Relaxed point defects in Mg2B2O5 (P-1)

Each is one defect in a periodic cell, named by the atoms that it adds and removes. Nearby atoms may have rearranged, and its site needn't be the most stable one. Unless it was free, the lattice is the bulk crystal's, which may come from another functional.

One interstitial B atom (B25Mg24O60, charge +2, atomic moments summing to 0.5 μB), loosely relaxed in r2SCAN:
109
Lattice="-3.3863 3.8636 8.9073 -9.1029 -6.1655 -0.001 6.1764 -2.2853 8.9161" pbc="T T T"
Mg -5.397 -4.234 0.909
B -2.054 -1.14 1.483
O -8.425 -6.019 1.639
O -3.888 -3.76 2.24
O -6.902 -3.791 2.263
O -4.477 -1.455 2.544
O -1.353 -1.564 2.652
B -4.076 -2.713 3.1
Mg -6.898 -5.664 3.154
B -0.92 -2.791 3.199
Mg -0.866 0.469 3.152
O -5.388 -5.662 4.426
O -8.453 -5.645 4.419
O -3.9 -2.778 4.424
O -6.959 -2.651 4.405
O -0.755 -2.837 4.543
O -2.399 0.34 4.49
Mg -8.481 -2.782 5.696
Mg -5.442 -2.756 5.703
Mg -2.428 -2.779 5.655
Mg 0.824 -2.79 5.661
B 0.837 0.485 5.735
B -5.235 -5.72 5.754
B -2.215 0.344 5.812
O -4.94 -0.728 6.225
O -4.919 -7.006 6.335
O 1.276 -0.788 6.291
O -1.727 -0.916 6.401
O -8.443 -4.655 6.611
O -5.353 -4.646 6.59
O -2.252 -4.6 6.58
O -2.43 1.407 6.64
O -6.939 -2.446 7.247
O -10.091 -2.49 7.264
O -3.843 -2.457 7.255
B -4.048 -7.366 7.428
B -7.368 -1.174 7.392
B -4.246 -1.169 7.4
B 1.893 -1.027 7.512
B -1.055 -1.147 7.598
O -0.471 -2.433 7.751
O 1.897 -2.424 7.806
Mg -0.827 -4.569 7.937
Mg -6.888 -4.293 7.991
Mg -3.829 -4.343 8.005
Mg -4.005 1.778 8.004
Mg -0.916 1.828 8.019
O -3.817 -6.471 8.42
O -0.729 -6.509 8.447
O -7.2 -0.322 8.447
O -4.063 -0.327 8.455
O -0.917 -0.219 8.546
O 2.188 -0.14 8.451
B 0.715 -2.677 8.659
O 0.742 -4.097 9.179
O -5.62 1.857 9.349
O -5.377 -4.275 9.371
O -2.249 -4.3 9.364
O -8.482 -4.247 9.383
O -2.505 1.843 9.418
Mg -5.374 -6.367 9.847
Mg -5.646 -0.253 9.849
Mg -2.328 -6.396 9.876
Mg -2.553 -0.251 9.911
Mg 0.598 -0.04 9.918
O 0.678 -2.068 9.981
B -5.238 -3.428 10.428
B -2.331 2.714 10.448
B -2.054 -3.507 10.478
B -8.312 -3.431 10.452
B 0.668 -3.447 10.535
O -5.662 -2.136 10.53
O 3.75 -2.126 10.52
O -8.73 -2.155 10.59
O -2.477 -2.209 10.664
O -3.871 -6.128 11.197
O -0.653 -3.649 11.203
O 2.146 0.01 11.215
O -4.104 0.022 11.253
O -0.95 0.049 11.278
O -7.609 -3.88 11.603
O -4.585 -3.849 11.606
O -1.629 2.309 11.632
B -0.954 -4.97 11.983
B -7.08 -5.101 12.08
B -3.933 -5.046 12.061
Mg -4.107 -1.878 12.069
Mg -7.204 -1.79 12.067
Mg 2.32 -1.838 12.108
B -1.141 1.097 12.146
Mg -1.05 -1.752 12.186
O -5.694 -1.717 13.306
O 0.629 -1.711 13.255
O -3.808 -5.172 13.403
O -2.604 -1.727 13.354
O 2.281 0.979 13.391
O -0.926 1.012 13.482
Mg 0.74 1.065 14.538
Mg -5.336 -5.13 14.648
B -5.474 -1.799 14.617
B 0.789 -1.791 14.596
B -2.387 -1.803 14.67
O -5.011 -3.032 15.146
O -1.933 -3.033 15.177
O -2.536 -0.745 15.534
O 0.563 -0.747 15.474
O 2.101 1.382 16.187
B -4.311 -3.488 16.301
Mg -0.903 -0.627 16.876

O in place of one Mg atom (B24Mg23O61, charge -2), loosely relaxed in r2SCAN:
108
Lattice="-3.3863 3.8636 8.9073 -9.1029 -6.1655 -0.001 6.1764 -2.2853 8.9161" pbc="T T T"
Mg -5.373 -4.143 0.911
O -8.454 -6.035 1.601
B -2.079 -1.129 1.558
O -7.024 -3.871 2.214
O -4.004 -3.822 2.392
O -4.277 -1.454 2.599
O -1.326 -1.525 2.702
B -6.836 -2.757 2.954
Mg -6.937 -5.699 3.143
B -0.898 -2.768 3.225
Mg -0.907 0.541 3.183
B -4.286 -2.767 3.345
O -5.863 -2.748 3.896
O -8.473 -5.621 4.427
O -5.421 -5.649 4.411
O -2.492 0.525 4.436
O -0.623 -2.832 4.536
O -3.637 -2.787 4.562
B -5.189 -5.688 5.726
Mg -2.2 -2.757 5.778
Mg 0.872 -2.784 5.791
Mg -5.288 -2.726 5.785
B -2.298 0.463 5.758
B 0.819 0.482 5.762
O 1.338 -0.784 6.237
O -4.81 -0.721 6.248
O -4.744 -6.931 6.253
O -1.767 -0.753 6.267
O -5.318 -4.636 6.588
O -2.212 -4.642 6.625
O -8.492 -4.748 6.701
O -2.541 1.467 6.656
O -0.679 -2.456 7.337
O 2.398 -2.477 7.342
O -6.692 -2.402 7.33
B -4.036 -7.323 7.419
O -3.759 -2.435 7.362
B -7.239 -1.172 7.368
B -1.093 -1.166 7.446
B 2.01 -1.173 7.423
O -10.305 -2.484 7.503
B -4.199 -1.157 7.461
Mg -6.94 -4.284 7.925
Mg -0.669 -4.362 8.008
Mg -3.804 -4.335 8.004
Mg -0.904 1.807 7.967
Mg -4.065 1.771 8.051
O -3.822 -6.433 8.417
O -0.715 -6.397 8.439
O -7.207 -0.321 8.471
O -4.099 -0.307 8.516
O -0.96 -0.317 8.495
O 2.186 -0.3 8.453
O -8.483 -4.314 9.405
O -5.398 -4.273 9.384
O -2.274 -4.265 9.377
O 0.834 -4.264 9.414
O -2.532 1.812 9.422
O -5.643 1.857 9.429
Mg -5.406 -6.362 9.846
Mg -2.321 -6.412 9.81
Mg 0.603 -0.21 9.843
Mg -5.737 -0.217 9.926
Mg -2.553 -0.241 9.874
B -8.335 -3.448 10.441
B -5.25 -3.424 10.445
B -2.068 -3.414 10.41
B 1.089 -3.374 10.425
B -2.352 2.703 10.43
O -8.772 -2.174 10.531
O 0.656 -2.083 10.515
O 3.771 -2.097 10.529
O -5.669 -2.132 10.559
O -2.51 -2.142 10.565
O -3.836 -6.103 11.103
O -0.978 0.046 11.24
O -4.141 0.04 11.263
O 2.155 0.078 11.259
O -1.236 -3.811 11.504
O -7.633 -3.841 11.622
O -4.555 -3.844 11.603
O -1.642 2.303 11.607
B -3.916 -5.073 12.042
Mg -7.21 -1.794 12.086
Mg -4.06 -1.85 12.105
Mg -0.914 -1.824 12.089
Mg 2.195 -1.809 12.082
B -1.163 1.075 12.123
B -7.141 -5.067 12.151
O -2.88 -4.811 13.036
O -5.663 -1.747 13.332
O -2.502 -1.701 13.322
O 0.617 -1.715 13.338
O -4.171 -5.522 13.418
O -0.939 1.001 13.442
O 2.141 1.027 13.48
B -2.24 -1.815 14.643
B -5.433 -1.814 14.651
B 0.814 -1.806 14.663
Mg 0.555 1.07 14.71
Mg -5.473 -5.075 14.827
O -1.6 -2.964 15.09
O -4.976 -3.057 15.154
O -2.509 -0.792 15.54
O 0.582 -0.791 15.558
O 2.048 1.403 16.257
B -4.326 -3.461 16.373
Mg -0.984 -0.529 16.938

O in place of one Mg atom (B24Mg23O61, charge -4), loosely relaxed in r2SCAN:
108
Lattice="-3.3863 3.8636 8.9073 -9.1029 -6.1655 -0.001 6.1764 -2.2853 8.9161" pbc="T T T"
Mg -5.352 -4.101 0.921
B -2.028 -1.139 1.519
O -8.439 -6.036 1.602
O -6.974 -3.853 2.216
O -3.831 -3.815 2.339
O -4.359 -1.515 2.676
O -1.3 -1.542 2.681
Mg -6.916 -5.664 3.148
B -7.003 -2.792 3.106
B -3.958 -2.766 3.22
B -0.85 -2.777 3.21
Mg -0.902 0.551 3.168
O -6.497 -2.831 4.3
O -5.36 -5.65 4.367
O -8.471 -5.625 4.409
O -2.476 0.47 4.407
O -3.668 -2.831 4.522
O -0.621 -2.826 4.528
B -5.239 -5.733 5.711
B -2.304 -5.704 5.716
B -2.293 0.448 5.733
B 0.821 0.468 5.748
Mg 0.901 -2.852 5.795
Mg -2.198 -2.77 5.793
Mg -5.338 -2.733 5.768
O -4.774 -0.769 6.232
O 1.312 -0.8 6.218
O -4.992 -6.969 6.296
O -1.768 -0.772 6.255
O -5.319 -4.634 6.547
O -2.22 -4.624 6.568
O -2.493 1.463 6.614
O -8.474 -4.754 6.681
B -3.756 -7.27 7.195
O -3.721 -2.476 7.341
O -0.693 -2.473 7.34
O -6.721 -2.396 7.344
O 2.331 -2.498 7.368
B -4.162 -1.185 7.409
B -1.083 -1.181 7.432
B 2.035 -1.179 7.39
B -7.046 -1.103 7.354
O -10.351 -2.479 7.5
Mg -6.924 -4.304 7.894
Mg -4.063 1.783 7.946
Mg -0.9 1.835 7.913
Mg -3.776 -4.397 7.963
Mg -0.646 -4.42 7.95
O -3.785 -6.44 8.372
O 2.176 -0.293 8.426
O -0.645 -6.426 8.459
O -7.178 -0.329 8.497
O -4.05 -0.334 8.481
O -0.935 -0.316 8.47
O -5.383 -4.279 9.339
O -2.24 -4.271 9.338
O -8.486 -4.296 9.378
O 0.867 -4.289 9.433
O -5.618 1.825 9.427
O -2.525 1.809 9.406
Mg -5.339 -6.433 9.718
Mg -2.273 -6.439 9.724
Mg -5.631 -0.241 9.847
Mg -2.511 -0.239 9.841
Mg 0.626 -0.229 9.816
B -8.3 -3.435 10.409
B -5.191 -3.416 10.376
B -2.073 -3.427 10.388
B 1.07 -3.407 10.44
B -2.325 2.705 10.405
O -8.695 -2.144 10.521
O -5.622 -2.133 10.503
O -2.475 -2.13 10.504
O 0.663 -2.117 10.537
O 3.77 -2.13 10.517
O -3.831 -6.105 11.105
O -4.078 0.038 11.246
O -0.943 0.046 11.222
O 2.171 0.054 11.207
O -4.447 -3.819 11.51
O -1.361 -3.839 11.538
O -7.588 -3.85 11.573
O -1.586 2.315 11.57
B -4.119 -5.125 12.046
B -7.153 -5.103 12.113
Mg -3.993 -1.855 12.131
Mg -7.156 -1.836 12.052
Mg -0.943 -1.847 12.127
B -1.128 1.077 12.108
Mg 2.128 -1.78 12.167
O -4.168 -5.312 13.329
O -5.605 -1.725 13.276
O -2.471 -1.714 13.328
O 0.566 -1.736 13.335
O -0.932 1.019 13.425
O 2.072 0.968 13.432
B -2.418 -1.968 14.712
B 0.456 -1.947 14.714
Mg -5.443 -5.033 14.766
Mg 0.565 1.034 14.762
O -0.932 -2.641 15.042
O -3.304 -3.025 15.128
O -5.987 -3.074 15.174
O -2.497 -0.787 15.558
O 0.562 -0.809 15.585
O 2.001 1.35 16.222
B -3.841 -3.466 16.315
Mg -0.977 -0.54 16.883

O in place of one Mg atom (B24Mg23O61, charge -1, atomic moments summing to 0.9 μB), loosely relaxed in r2SCAN:
108
Lattice="-3.3863 3.8636 8.9073 -9.1029 -6.1655 -0.001 6.1764 -2.2853 8.9161" pbc="T T T"
Mg -5.364 -4.153 0.901
O -8.458 -6.035 1.607
B -2.097 -1.138 1.553
O -7.029 -3.871 2.214
O -3.996 -3.818 2.388
O -4.25 -1.45 2.584
O -1.342 -1.539 2.699
B -6.804 -2.749 2.926
Mg -6.919 -5.707 3.144
Mg -0.87 0.441 3.137
B -0.899 -2.776 3.22
B -4.271 -2.758 3.327
O -5.841 -2.732 3.874
O -8.472 -5.56 4.417
O -5.418 -5.647 4.418
O -2.421 0.602 4.425
O -3.616 -2.774 4.549
O -0.619 -2.845 4.528
B -5.19 -5.687 5.734
Mg -2.187 -2.761 5.785
Mg 0.871 -2.783 5.787
Mg -5.275 -2.729 5.784
B -2.27 0.485 5.759
B 0.816 0.506 5.757
O 1.328 -0.763 6.218
O -4.797 -0.72 6.239
O -1.753 -0.738 6.247
O -4.753 -6.931 6.268
O -5.316 -4.632 6.593
O -2.212 -4.65 6.623
O -8.507 -4.724 6.693
O -2.543 1.473 6.663
O -0.683 -2.456 7.324
O 2.374 -2.474 7.33
O -6.679 -2.408 7.331
B -4.062 -7.32 7.442
O -3.745 -2.434 7.352
B -7.237 -1.183 7.371
B -1.088 -1.163 7.433
B 1.996 -1.167 7.407
O -10.313 -2.488 7.503
B -4.191 -1.158 7.455
Mg -6.942 -4.288 7.923
Mg -0.668 -4.363 8.002
Mg -3.798 -4.337 7.99
Mg -0.901 1.805 7.99
Mg -4.082 1.753 8.068
O -3.836 -6.432 8.439
O -0.71 -6.397 8.437
O 2.174 -0.298 8.441
O -7.206 -0.328 8.468
O -4.097 -0.312 8.514
O -0.959 -0.316 8.484
O -8.473 -4.315 9.412
O -5.386 -4.282 9.395
O -2.28 -4.281 9.386
O 0.83 -4.267 9.417
O -5.657 1.85 9.426
O -2.533 1.815 9.422
Mg -5.424 -6.381 9.826
Mg -2.31 -6.424 9.791
Mg 0.599 -0.209 9.841
Mg -5.734 -0.218 9.913
Mg -2.543 -0.242 9.864
B -8.327 -3.45 10.449
B -5.237 -3.413 10.428
B -2.072 -3.417 10.409
B 1.1 -3.369 10.416
B -2.349 2.7 10.431
O -8.761 -2.174 10.54
O 0.657 -2.085 10.518
O 3.78 -2.098 10.525
O -5.649 -2.133 10.57
O -2.504 -2.144 10.563
O -3.833 -6.124 11.157
O -4.137 0.046 11.245
O -0.978 0.045 11.234
O 2.174 0.077 11.265
O -1.269 -3.826 11.527
O -7.622 -3.84 11.632
O -4.506 -3.826 11.597
O -1.641 2.303 11.609
B -3.97 -5.062 11.985
Mg -7.215 -1.789 12.096
Mg -4.065 -1.793 12.097
Mg -0.901 -1.818 12.085
Mg 2.212 -1.805 12.088
B -1.164 1.071 12.12
B -7.138 -5.068 12.155
O -2.968 -4.862 13.155
O -5.657 -1.759 13.329
O -2.515 -1.764 13.318
O 0.631 -1.712 13.335
O -4.222 -5.392 13.443
O -0.945 0.988 13.439
O 2.159 1.031 13.486
B -2.246 -1.841 14.646
B -5.434 -1.822 14.651
B 0.821 -1.804 14.662
Mg 0.536 1.071 14.714
Mg -5.578 -5.067 14.943
O -1.614 -2.995 15.09
O -4.982 -3.07 15.154
O -2.509 -0.805 15.523
O 0.58 -0.793 15.558
O 2.013 1.4 16.294
B -4.324 -3.462 16.375
Mg -0.989 -0.533 16.928

O in place of one Mg atom (B24Mg23O61, charge -3, atomic moments summing to 0.9 μB), loosely relaxed in r2SCAN:
108
Lattice="-3.3863 3.8636 8.9073 -9.1029 -6.1655 -0.001 6.1764 -2.2853 8.9161" pbc="T T T"
Mg -5.335 -4.102 0.935
B -2.033 -1.147 1.512
O -8.439 -6.031 1.604
O -6.962 -3.852 2.232
O -3.823 -3.816 2.334
O -4.373 -1.52 2.671
O -1.307 -1.548 2.678
B -7.02 -2.786 3.103
Mg -6.912 -5.682 3.152
B -3.955 -2.767 3.211
B -0.85 -2.783 3.204
Mg -0.891 0.502 3.152
O -6.544 -2.835 4.322
O -8.474 -5.61 4.407
O -5.363 -5.634 4.376
O -2.456 0.51 4.4
O -3.686 -2.834 4.517
O -0.627 -2.84 4.522
B -5.235 -5.73 5.72
B -2.305 -5.704 5.726
B -2.282 0.457 5.729
B 0.822 0.475 5.745
Mg -2.205 -2.772 5.783
Mg 0.891 -2.842 5.785
Mg -5.326 -2.744 5.779
O -4.783 -0.768 6.228
O -1.766 -0.77 6.24
O 1.318 -0.794 6.203
O -4.973 -6.969 6.294
O -5.319 -4.637 6.559
O -2.219 -4.624 6.578
O -2.49 1.469 6.613
O -8.479 -4.752 6.683
B -3.752 -7.263 7.21
O -3.722 -2.474 7.336
O -0.687 -2.474 7.32
O 2.321 -2.503 7.347
O -6.722 -2.401 7.34
B -4.161 -1.183 7.404
B -1.082 -1.182 7.417
B 2.027 -1.179 7.381
B -7.043 -1.112 7.362
O -10.337 -2.484 7.485
Mg -6.928 -4.31 7.897
Mg -4.065 1.779 7.949
Mg -0.898 1.806 7.923
Mg -3.782 -4.39 7.968
Mg -0.656 -4.398 7.958
O -3.785 -6.436 8.391
O 2.172 -0.301 8.421
O -0.646 -6.425 8.473
O -7.181 -0.326 8.49
O -4.053 -0.329 8.472
O -0.938 -0.321 8.459
O -5.383 -4.288 9.346
O -2.243 -4.288 9.346
O -8.485 -4.296 9.378
O 0.862 -4.297 9.421
O -5.623 1.824 9.417
O -2.517 1.82 9.398
Mg -5.355 -6.439 9.723
Mg -2.282 -6.438 9.743
Mg -5.625 -0.242 9.848
Mg -2.51 -0.239 9.834
Mg 0.623 -0.232 9.811
B -8.305 -3.435 10.41
B -5.194 -3.416 10.372
B -2.078 -3.431 10.386
B 1.064 -3.413 10.43
B -2.324 2.707 10.405
O -8.701 -2.143 10.522
O -5.619 -2.134 10.506
O -2.472 -2.136 10.5
O 0.655 -2.125 10.531
O 3.765 -2.137 10.517
O -3.843 -6.111 11.156
O -4.071 0.037 11.239
O -0.944 0.049 11.214
O 2.17 0.054 11.205
O -4.44 -3.812 11.511
O -1.366 -3.841 11.545
O -7.591 -3.847 11.575
O -1.595 2.314 11.575
B -4.107 -5.096 12.049
B -7.156 -5.101 12.107
Mg -7.156 -1.834 12.056
Mg -3.996 -1.839 12.124
Mg -0.931 -1.832 12.098
B -1.133 1.075 12.104
Mg 2.141 -1.782 12.155
O -5.604 -1.736 13.287
O -2.457 -1.748 13.315
O 0.567 -1.743 13.326
O -4.12 -5.215 13.359
O -0.938 1.006 13.422
O 2.081 0.966 13.427
B -2.353 -1.97 14.695
B 0.464 -1.948 14.707
Mg -5.484 -5.044 14.776
Mg 0.558 1.038 14.754
O -0.945 -2.648 15.036
O -5.969 -3.075 15.198
O -3.298 -2.999 15.175
O -2.499 -0.807 15.552
O 0.555 -0.812 15.577
O 2.01 1.35 16.221
B -3.856 -3.461 16.347
Mg -0.97 -0.53 16.892

O in place of one Mg atom (B24Mg23O61, charge +1, atomic moments summing to 0.9 μB), loosely relaxed in r2SCAN:
108
Lattice="-3.3863 3.8636 8.9073 -9.1029 -6.1655 -0.001 6.1764 -2.2853 8.9161" pbc="T T T"
Mg -5.326 -4.107 0.902
B -2.059 -1.143 1.502
O -8.434 -5.999 1.637
O -6.882 -3.818 2.334
O -3.802 -3.811 2.327
O -4.461 -1.541 2.687
O -1.352 -1.545 2.68
Mg -6.865 -5.719 3.136
Mg -0.913 0.433 3.139
B -4.027 -2.789 3.205
B -0.886 -2.781 3.194
O -8.478 -5.626 4.415
O -5.395 -5.557 4.418
O -2.448 0.579 4.401
O -7.528 -3.032 4.465
O -3.905 -2.878 4.544
O -0.697 -2.862 4.52
B -5.175 -5.661 5.737
B 0.834 0.426 5.744
B -2.277 0.48 5.731
Mg -2.291 -2.785 5.76
Mg 0.826 -2.81 5.783
Mg -5.371 -2.751 5.897
O -4.711 -6.908 6.224
O -1.812 -0.762 6.238
O 1.337 -0.799 6.216
O -4.835 -0.739 6.224
O -2.235 -4.655 6.62
O -5.36 -4.64 6.63
O -2.474 1.494 6.626
O -8.483 -4.79 6.677
O -3.785 -2.458 7.327
O -0.695 -2.458 7.314
O 2.424 -2.483 7.316
B -4.014 -7.325 7.395
O -6.761 -2.419 7.357
B -4.178 -1.159 7.419
B -1.111 -1.171 7.414
B 2.027 -1.199 7.413
B -7.218 -1.147 7.389
O -10.235 -2.474 7.466
Mg -3.793 -4.365 7.99
Mg -0.671 -4.361 7.989
Mg -6.919 -4.306 7.989
Mg -4.03 1.792 8.005
Mg -0.924 1.83 8.003
O -3.834 -6.456 8.428
O -0.944 -0.294 8.443
O 2.164 -0.303 8.427
O -0.704 -6.405 8.46
O -7.17 -0.313 8.48
O -4.05 -0.296 8.457
O -8.471 -4.293 9.387
O -5.361 -4.306 9.415
O -2.284 -4.296 9.383
O 0.843 -4.284 9.399
O -5.611 1.85 9.386
O -2.515 1.857 9.413
Mg -5.429 -6.415 9.797
Mg -2.289 -6.439 9.751
Mg -5.629 -0.239 9.845
Mg -2.522 -0.214 9.825
Mg 0.597 -0.225 9.822
B -8.306 -3.429 10.424
B -5.194 -3.424 10.426
B -2.109 -3.389 10.37
B 1.017 -3.414 10.425
B -2.337 2.73 10.428
O -8.72 -2.14 10.54
O -2.498 -2.112 10.506
O 0.611 -2.122 10.531
O 3.73 -2.131 10.523
O -5.573 -2.143 10.562
O -3.84 -6.13 11.179
O -4.072 0.061 11.217
O -0.962 0.068 11.212
O 2.158 0.064 11.218
O -4.46 -3.855 11.625
O -7.601 -3.836 11.602
O -1.402 -3.819 11.555
O -1.637 2.324 11.616
B -4.011 -5.092 11.994
B -1.119 -5.082 11.992
B -7.107 -5.071 12.105
Mg -7.169 -1.809 12.092
Mg -4.04 -1.771 12.093
Mg -0.904 -1.785 12.055
Mg 2.188 -1.804 12.072
B -1.156 1.086 12.096
O -5.625 -1.734 13.318
O -2.478 -1.709 13.316
O 0.614 -1.712 13.316
O -3.727 -5.326 13.396
O -0.948 0.995 13.426
O 2.252 1.032 13.426
O -2.529 -4.568 13.806
B -5.404 -1.813 14.641
B -2.198 -1.783 14.641
B 0.81 -1.805 14.646
Mg 0.613 1.072 14.672
Mg -5.411 -5.067 14.804
O -4.897 -3.043 15.129
O -1.464 -2.878 15.089
O -2.512 -0.788 15.532
O 0.618 -0.782 15.533
O 2.095 1.413 16.214
B -4.282 -3.454 16.364
Mg -0.955 -0.513 16.916

O in place of one B atom (B23Mg24O61, charge -1), loosely relaxed in r2SCAN:
108
Lattice="-3.3863 3.8636 8.9073 -9.1029 -6.1655 -0.001 6.1764 -2.2853 8.9161" pbc="T T T"
Mg -5.376 -4.095 0.917
O -8.425 -6.012 1.62
B -2.381 -1.174 1.644
O -6.907 -3.854 2.311
O -3.828 -3.835 2.338
O -3.823 -1.486 2.428
O -1.381 -1.568 2.713
B -3.826 -2.732 3.146
Mg -0.917 0.448 3.084
Mg -6.929 -5.706 3.151
B -6.718 -2.847 3.225
B -0.901 -2.788 3.188
O -8.516 -5.639 4.395
O -5.396 -5.615 4.409
O -2.455 0.608 4.403
O -6.947 -2.96 4.55
O -0.672 -2.907 4.514
O -3.806 -2.751 4.487
B -5.185 -5.67 5.732
Mg -8.504 -2.811 5.736
Mg 0.847 -2.786 5.75
B -2.281 0.515 5.724
B 0.798 0.472 5.716
Mg -5.387 -2.755 5.758
Mg -2.262 -2.752 5.752
O 1.287 -0.759 6.228
O -4.978 -0.739 6.243
O -1.819 -0.736 6.236
O -4.734 -6.907 6.261
O -8.494 -4.667 6.606
O -5.353 -4.628 6.602
O -2.251 -4.616 6.633
O -2.49 1.527 6.624
O -10.067 -2.452 7.309
O -6.951 -2.479 7.318
O 2.372 -2.461 7.291
O -3.84 -2.431 7.273
O -0.701 -2.448 7.284
B -3.998 -7.298 7.425
B -7.354 -1.189 7.403
B -1.113 -1.161 7.4
B 1.991 -1.164 7.401
B -4.251 -1.143 7.399
Mg -6.926 -4.367 7.994
Mg -3.835 -4.309 8
Mg -0.665 -4.322 8.023
Mg -0.944 1.803 7.996
Mg -4.104 1.852 8.07
O -3.806 -6.415 8.44
O -7.2 -0.311 8.427
O -4.085 -0.277 8.43
O -0.953 -0.307 8.447
O 2.177 -0.284 8.422
O -0.741 -6.44 8.451
O -2.27 -4.248 9.326
O -8.515 -4.314 9.383
O -5.389 -4.266 9.37
O 0.824 -4.31 9.403
O -5.679 1.863 9.405
O -2.517 1.861 9.377
Mg -5.385 -6.372 9.833
Mg 0.604 -0.255 9.832
Mg -5.668 -0.222 9.824
Mg -2.555 -0.209 9.807
Mg -2.289 -6.351 9.891
O -2.939 -2.164 10.318
B -8.359 -3.433 10.412
B -5.261 -3.407 10.423
B -2.35 2.717 10.42
O -2.11 -3.313 10.46
O -8.764 -2.146 10.496
O -5.724 -2.134 10.526
O 0.728 -2.097 10.534
O 3.791 -2.052 10.521
B 0.845 -3.501 10.563
O -3.833 -6.059 11.217
O -4.11 0.032 11.206
O -1.029 -0.033 11.212
O 2.154 0.118 11.212
O -7.685 -3.825 11.604
O -4.639 -3.838 11.627
O -1.638 2.27 11.576
O -0.004 -3.931 11.712
Mg -0.763 -1.964 12.022
Mg 2.243 -1.761 12
B -7.16 -5.04 12.107
B -4.061 -5.042 12.102
Mg -7.199 -1.826 12.06
Mg -4.096 -1.839 12.068
B -1.186 1.017 12.087
O -2.44 -1.864 13.217
O -5.668 -1.704 13.334
O 0.695 -1.653 13.315
O -3.854 -5.107 13.429
O -0.956 0.974 13.408
O 2.147 1.06 13.432
B -2.302 -1.859 14.567
B 0.809 -1.759 14.643
Mg -5.433 -5.057 14.678
B -5.459 -1.783 14.658
Mg 0.562 1.1 14.672
O -1.865 -3.083 15.132
O -4.997 -3.029 15.156
O -2.52 -0.817 15.434
O 0.587 -0.749 15.539
O 2.115 1.44 16.227
B -4.296 -3.445 16.329
Mg -0.998 -0.479 16.953

O in place of one B atom (B23Mg24O61, charge -3), loosely relaxed in r2SCAN:
108
Lattice="-3.3863 3.8636 8.9073 -9.1029 -6.1655 -0.001 6.1764 -2.2853 8.9161" pbc="T T T"
Mg -5.35 -4.096 0.944
B -2.08 -1.092 1.511
O -8.426 -6.008 1.612
O -3.833 -3.827 2.328
O -6.845 -3.928 2.374
O -4.173 -1.497 2.608
O -1.338 -1.483 2.689
Mg -0.915 0.529 3.129
Mg -6.892 -5.735 3.169
B -6.811 -2.829 3.191
B -3.91 -2.74 3.166
B -0.902 -2.723 3.193
O -8.498 -5.651 4.411
O -5.37 -5.634 4.424
O -2.505 0.56 4.386
O -6.919 -2.917 4.546
O -3.757 -2.851 4.503
O -0.658 -2.827 4.512
B -2.283 0.48 5.703
B 0.838 0.462 5.732
B -5.151 -5.687 5.752
Mg -8.469 -2.811 5.754
Mg -5.339 -2.805 5.75
Mg -2.249 -2.787 5.769
Mg 0.852 -2.789 5.793
O 1.319 -0.768 6.243
O -4.991 -0.737 6.187
O -1.779 -0.747 6.211
O -4.717 -6.942 6.258
O -8.439 -4.677 6.616
O -5.32 -4.649 6.614
O -2.164 -4.614 6.59
O -2.47 1.497 6.599
O -10.044 -2.543 7.247
O -3.804 -2.406 7.161
O -6.931 -2.474 7.322
O 2.413 -2.456 7.322
O -0.67 -2.443 7.287
B -4.233 -1.132 7.332
B -4.008 -7.364 7.434
B -7.316 -1.177 7.417
B -1.096 -1.168 7.396
B 2.023 -1.163 7.424
Mg -6.828 -4.351 8.037
Mg -4.056 1.796 7.979
Mg -0.905 1.77 7.988
Mg -0.691 -4.373 8.13
Mg -3.603 -4.197 8.232
O -7.122 -0.305 8.436
O -4.063 -0.258 8.365
O -0.959 -0.302 8.439
O 2.184 -0.281 8.44
O -3.858 -6.555 8.481
O -2.116 -4.577 9.307
O -8.49 -4.331 9.386
O 0.871 -4.331 9.429
O -5.352 -4.247 9.386
O -5.589 1.884 9.387
O -2.504 1.866 9.369
O -3.685 -2.616 9.702
Mg -5.351 -6.293 9.844
Mg 0.601 -0.271 9.839
Mg -2.582 -0.212 9.824
Mg -2.255 -6.329 9.869
Mg -5.658 -0.28 9.863
B -4.924 -3.239 10.327
B -8.334 -3.46 10.425
B -2.337 2.729 10.411
O -8.742 -2.175 10.51
O 0.66 -2.1 10.511
O 3.788 -2.063 10.49
B 0.749 -3.523 10.6
O -5.768 -2.116 10.641
O -2.737 -2.008 10.654
O -1.032 0.011 11.216
O -4.158 0.11 11.222
O 2.156 0.075 11.208
O -3.858 -6.079 11.25
O -7.728 -3.884 11.634
O -0.383 -3.88 11.554
O -1.648 2.29 11.583
O -4.489 -3.795 11.66
Mg -0.966 -1.995 11.909
Mg 2.156 -1.824 11.978
B -7.151 -5.08 12.1
B -4.008 -5.009 12.105
Mg -7.17 -1.855 12.052
Mg -4.115 -1.798 12.14
B -1.185 1.042 12.099
O -2.493 -1.789 13.31
O 0.566 -1.673 13.272
O -3.814 -5.148 13.445
O -5.687 -1.779 13.363
O -0.964 1.011 13.422
O 2.171 1.008 13.425
B -2.295 -1.824 14.639
B 0.747 -1.77 14.591
Mg -5.403 -5.072 14.663
B -5.436 -1.817 14.681
Mg 0.577 1.089 14.661
O -4.985 -3.071 15.193
O -1.853 -3.068 15.164
O -2.475 -0.787 15.509
O 0.574 -0.761 15.506
O 2.125 1.374 16.179
B -4.218 -3.519 16.317
Mg -1.001 -0.47 16.994
O -3.936 -2.716 17.337
